Relaxed structures: I41/a SrMoO4(101) on R-3c Al2O3(01-12)

2 cells of SrMoO4(101) on 3 of Al2O3(01-12), with [1-1-1] along [20-2-1]; the film is strained by +4.9% and −1.4% in the plane and −1.4% along its normal. The learned potential PET-MAD placed the film on the substrate, for up to three pairs of terminations. DFT then relaxed up to 6 Å on each side of the interface, with the rest of the substrate held and the rest of the film rigid, and the same atoms of each slab alone.

The interface (60 Al, 16 Mo, 154 O and 16 Sr atoms), relaxed in r2SCAN+rVV10:
246
Lattice="4.7491 5.1145 0 -9.4981 5.1145 0 0 0 50.4" pbc="T T F"
O -1.608 1.017 7.238
O -5.515 3.575 7.24
O -0.766 3.575 7.24
O -6.357 6.132 7.238
O -1.608 6.132 7.238
O -5.515 8.689 7.24
Al -0.135 0.123 7.647
Al -2.239 2.68 7.647
Al -4.884 5.237 7.647
Al -0.135 5.237 7.647
Al -6.988 7.795 7.647
Al -2.239 7.795 7.647
O 0.93 1.597 8.153
O -3.304 4.154 8.153
O 1.445 4.154 8.153
O -3.819 6.712 8.153
O 0.93 6.712 8.153
O -3.304 9.268 8.153
Al -4.731 3.032 8.929
Al 0.019 3.032 8.929
Al -7.141 5.589 8.928
Al -2.392 5.589 8.928
Al 2.357 5.589 8.928
Al -4.731 8.146 8.929
O -1.639 2.291 9.378
O -5.484 4.849 9.378
O -0.735 4.849 9.378
O 4.014 4.849 9.378
O -6.388 7.406 9.378
O -1.639 7.406 9.378
O -4.013 3.118 10.655
O 0.736 3.118 10.655
O -7.86 5.676 10.654
O -3.111 5.676 10.654
O 1.638 5.676 10.654
O -4.013 8.232 10.655
Al -2.373 2.348 11.04
Al -4.75 4.905 11.041
Al -0.001 4.905 11.041
Al -7.122 7.462 11.04
Al -2.373 7.463 11.04
Al -4.75 10.02 11.041
O -0.92 1.233 11.748
O -6.203 3.791 11.748
O -1.454 3.791 11.748
O 3.295 3.791 11.748
O -5.669 6.348 11.748
O -0.92 6.348 11.748
Al -4.749 2.676 12.456
Al 0 2.676 12.456
Al -7.124 5.233 12.456
Al -2.375 5.233 12.456
Al 2.375 5.233 12.456
Al -4.749 7.79 12.456
O -3.102 1.909 12.811
O 1.647 1.909 12.811
O -4.022 4.466 12.811
O 0.727 4.466 12.811
O -3.102 7.023 12.811
O -4.022 9.58 12.811
O -0.727 2.763 14.157
O -6.396 5.32 14.157
O -1.647 5.32 14.157
O 3.102 5.32 14.157
O -5.476 7.878 14.157
O -0.727 7.878 14.157
Al -2.374 1.996 14.512
Al -4.749 4.553 14.512
Al 0 4.553 14.512
Al -7.124 7.11 14.512
Al -2.374 7.11 14.512
Al -4.749 9.668 14.512
O -3.295 3.438 15.22
O 1.454 3.438 15.22
O -8.578 5.995 15.22
O -3.829 5.995 15.22
O 0.92 5.995 15.22
O -3.295 8.553 15.22
Al 0 2.323 15.928
Al -7.124 4.881 15.928
Al -2.374 4.881 15.928
Al 2.374 4.881 15.928
Al -4.749 7.438 15.928
Al 0 7.438 15.928
O -1.647 1.556 16.283
O -5.476 4.113 16.283
O -0.727 4.113 16.283
O -6.396 6.671 16.283
O -1.647 6.671 16.283
O -5.476 9.228 16.283
O -4.022 2.411 17.629
O 0.727 2.411 17.629
O -7.851 4.968 17.629
O -3.102 4.968 17.629
O 1.647 4.968 17.629
O -4.022 7.525 17.629
Al -2.375 1.643 17.984
Al -4.749 4.201 17.984
Al 0 4.201 17.984
Al -7.124 6.758 17.984
Al -2.374 6.758 17.984
Al -4.749 9.315 17.984
O -0.916 0.529 18.674
O -1.454 3.085 18.68
O -5.676 5.639 18.692
O -0.921 5.642 18.672
O -6.203 8.196 18.679
O -1.459 8.206 18.669
Al 0.013 1.964 19.397
Al -7.116 4.526 19.421
Al -2.379 4.522 19.395
Al 2.373 4.523 19.382
Al -4.765 7.085 19.403
Al 0.006 7.085 19.356
O -4.032 3.764 19.77
O 0.739 3.752 19.78
O -7.861 6.297 19.808
O -3.127 6.311 19.774
O 1.655 6.321 19.77
O -4.011 8.867 19.795
O 3.16 4.584 21.022
O -0.78 7.159 20.979
O -0.681 2.043 21.078
O -6.422 4.583 21.138
O -1.681 4.586 21.066
O -5.51 7.122 21.079
Al -2.306 1.338 21.466
Al -0.056 3.79 21.488
Al -4.76 3.855 21.485
Al -2.408 6.37 21.479
Al -4.686 8.983 21.521
Al -7.169 6.339 21.555
O -3.317 2.69 22.2
O 0.922 5.229 22.176
O 1.461 2.711 22.349
O -3.837 5.271 22.282
O -3.328 7.815 22.261
O -8.561 5.276 22.389
Al -0.099 6.676 22.555
Al 2.481 4.238 22.67
Al -4.845 6.747 22.752
Al -2.365 4.237 22.966
Al -0.095 1.641 23.072
Al -7.023 4.119 23.055
O -1.583 5.923 23.148
O 3.096 5.876 23.144
O -5.425 3.252 23.187
O -0.819 3.362 23.174
O -5.569 8.412 23.225
O -6.311 5.865 23.312
O -2.628 3.831 24.821
O -2.701 8.761 24.833
O 0.249 2.068 24.915
Sr -6.785 7.436 25.232
O -0.119 4.96 25.432
Sr 0.157 7.586 25.374
Mo -0.922 3.421 25.46
O 2.349 6.317 25.872
O -4.678 6.261 25.951
O -5.278 9.314 25.976
Mo -3.588 9.218 26.321
O -7.754 5.705 26.772
O -1.102 3.167 27.21
O -5.406 3.841 27.198
O 1.797 3.794 27.164
Mo 2.28 5.485 27.399
Mo -4.793 5.503 27.517
O -3.423 8.166 27.759
O -3.17 5.317 28.223
O 1.029 6.463 28.278
O 3.776 5.542 28.373
O -5.841 6.524 28.534
Sr 0.951 1.995 28.645
Sr -1.416 7.053 28.761
Sr -2.644 3.375 29.728
Sr -5.058 8.586 29.808
O -5.26 4.019 29.974
O 1.841 4.029 29.967
O -7.942 5.087 30.288
O -0.818 5.087 30.288
O -0.49 2.188 30.708
O -2.865 7.302 30.708
Mo -6.336 4.973 31.029
Mo 0.788 4.973 31.029
O -5.788 6.641 31.341
O 1.336 6.641 31.341
O -3.457 4.79 31.958
O 3.667 4.79 31.958
Mo -0.535 1.345 32.268
Mo -2.91 6.459 32.268
O -6.381 4.131 32.59
O 0.743 4.131 32.59
O 1.07 1.232 33.013
O -1.304 6.347 33.013
O -1.577 2.286 33.361
O -3.952 7.401 33.361
Sr -4.157 2.842 33.468
Sr -6.532 7.957 33.468
Sr -7.815 4.348 34.672
Sr -0.691 4.348 34.672
O -3.27 4.901 34.78
O 3.853 4.901 34.78
O -5.918 5.959 35.131
O 1.206 5.959 35.131
O -5.59 3.06 35.551
O 1.534 3.06 35.551
Mo -4.311 5.845 35.872
Mo 2.812 5.845 35.872
O -1.389 2.399 36.184
O -3.764 7.513 36.184
O -8.556 5.662 36.801
O -1.432 5.662 36.801
Mo 1.489 2.217 37.111
Mo -0.885 7.331 37.111
O -4.356 5.003 37.433
O 2.767 5.003 37.433
O -6.404 7.219 37.856
O 0.72 7.219 37.856
O 0.447 3.158 38.204
O -1.928 8.273 38.204
Sr -2.133 3.714 38.311
Sr -4.508 8.829 38.311
Sr -5.776 5.268 39.492
Sr 1.347 5.268 39.492
O -8.359 5.739 39.652
O -1.235 5.739 39.652
O -1.556 1.773 39.955
O -3.93 6.888 39.955
O -3.659 4.034 40.477
O 3.465 4.034 40.477
Mo 0.066 1.631 40.669
Mo -2.309 6.745 40.669
O 0.606 3.316 40.924
O -1.768 8.431 40.924
O -6.469 6.55 41.717
O 0.654 6.55 41.717
Mo -3.716 3.161 42.036
Mo -6.09 8.275 42.036
O 0.084 0.913 42.26
O -2.29 6.028 42.26
O -2.147 3.184 42.825
Sr -7.314 4.58 42.834
Sr -0.19 4.58 42.834
O -4.521 8.298 42.825
O -4.912 3.824 43.143
O 2.212 3.824 43.143

The strained slab of I41/a SrMoO4(101) alone (16 Mo, 64 O and 16 Sr atoms), relaxed in r2SCAN+rVV10:
96
Lattice="4.7491 5.1145 0 -9.4981 5.1145 0 0 0 32" pbc="T T F"
O 0.077 3.353 6.927
O -2.298 8.468 6.927
Sr -4.647 2.595 7.233
Sr -7.022 7.709 7.233
O -2.687 3.984 7.254
O -5.061 9.099 7.254
O -4.915 6.251 7.812
O 2.209 6.251 7.812
Mo -1.116 4.015 8.04
Mo -3.491 9.13 8.04
O -7.864 5.741 8.359
O -0.74 5.741 8.359
O -5.436 3.85 9.153
O 1.688 3.85 9.153
Mo -4.902 5.539 9.404
Mo 2.221 5.539 9.404
O -1.172 3.143 9.597
O -3.546 8.257 9.597
O -3.276 5.402 10.108
O 3.848 5.402 10.108
O -5.978 6.542 10.423
O 1.146 6.542 10.423
Sr 0.94 1.913 10.593
Sr -1.434 7.028 10.593
Sr -2.688 3.451 11.733
Sr -5.062 8.565 11.733
O -5.283 4.03 11.895
O 1.841 4.03 11.895
O -7.951 5.087 12.22
O -0.827 5.087 12.22
O -0.5 2.188 12.64
O -2.874 7.302 12.64
Mo -6.345 4.973 12.961
Mo 0.779 4.973 12.961
O -5.797 6.641 13.273
O 1.326 6.641 13.273
O -3.466 4.79 13.89
O 3.658 4.79 13.89
Mo -0.545 1.345 14.2
Mo -2.919 6.459 14.2
O -6.39 4.131 14.522
O 0.734 4.131 14.522
O 1.061 1.232 14.945
O -1.314 6.347 14.945
O -1.587 2.286 15.293
O -3.961 7.401 15.293
Sr -4.167 2.842 15.4
Sr -6.541 7.957 15.4
Sr -7.824 4.348 16.604
Sr -0.7 4.348 16.604
O -3.279 4.901 16.712
O 3.844 4.901 16.712
O -5.927 5.959 17.062
O 1.197 5.959 17.062
O -5.599 3.06 17.483
O 1.525 3.06 17.483
Mo -4.321 5.845 17.804
Mo 2.803 5.845 17.804
O -1.398 2.399 18.116
O -3.773 7.513 18.116
O -8.565 5.662 18.733
O -1.442 5.662 18.733
Mo 1.48 2.217 19.043
Mo -0.895 7.331 19.043
O -4.366 5.003 19.365
O 2.758 5.003 19.365
O -6.413 7.219 19.788
O 0.711 7.219 19.788
O 0.438 3.158 20.136
O -1.937 8.273 20.136
Sr -2.142 3.714 20.242
Sr -4.517 8.829 20.242
Sr -5.786 5.268 21.424
Sr 1.338 5.268 21.424
O -8.368 5.739 21.584
O -1.244 5.739 21.584
O -1.565 1.773 21.887
O -3.94 6.888 21.887
O -3.668 4.034 22.409
O 3.455 4.034 22.409
Mo 0.057 1.631 22.6
Mo -2.318 6.745 22.6
O 0.597 3.316 22.856
O -1.777 8.431 22.856
O -6.479 6.55 23.648
O 0.645 6.55 23.648
Mo -3.725 3.161 23.968
Mo -6.099 8.275 23.968
O 0.075 0.913 24.192
O -2.299 6.028 24.192
O -2.156 3.184 24.757
Sr -7.323 4.58 24.766
Sr -0.199 4.58 24.766
O -4.531 8.298 24.757
O -4.921 3.824 25.074
O 2.202 3.824 25.074
